Relaxed structures: WSe2 on BiITe

In the stack, the two sheets are strained by up to about 3% to share a cell.

The stack (Bi4I4Se14Te4W7), relaxed in r2SCAN+rVV10:
33
Lattice="8.7271 0 0 -4.3636 7.5579 0 0 0 24.7558" pbc="T T F"
I 0 2.519 7.001
I 4.364 2.519 7.001
I -2.183 6.298 7.001
I 2.182 6.299 7.001
Bi 0 0 9.077
Bi 4.365 0.001 9.077
Bi 2.182 3.778 9.077
Bi 6.544 3.779 9.077
Te 2.182 1.264 10.785
Te 6.542 1.259 10.79
Te 0.001 5.039 10.791
Te 4.365 5.035 10.787
Se 2.18 0.526 14.426
Se 7.794 1.611 14.42
Se 4.674 2.689 14.414
Se 1.558 3.768 14.416
Se -1.564 4.848 14.417
Se 4.049 5.932 14.424
Se 0.933 7.008 14.416
W 0.31 0.171 16.092
W 5.921 1.25 16.087
W 2.804 2.329 16.088
W -0.313 3.41 16.088
W 5.296 4.489 16.089
W 2.18 5.569 16.089
W -0.937 6.647 16.089
Se 2.18 0.53 17.76
Se 7.79 1.61 17.759
Se 4.674 2.689 17.758
Se 1.557 3.769 17.758
Se -1.56 4.848 17.758
Se 4.05 5.928 17.759
Se 0.933 7.008 17.758
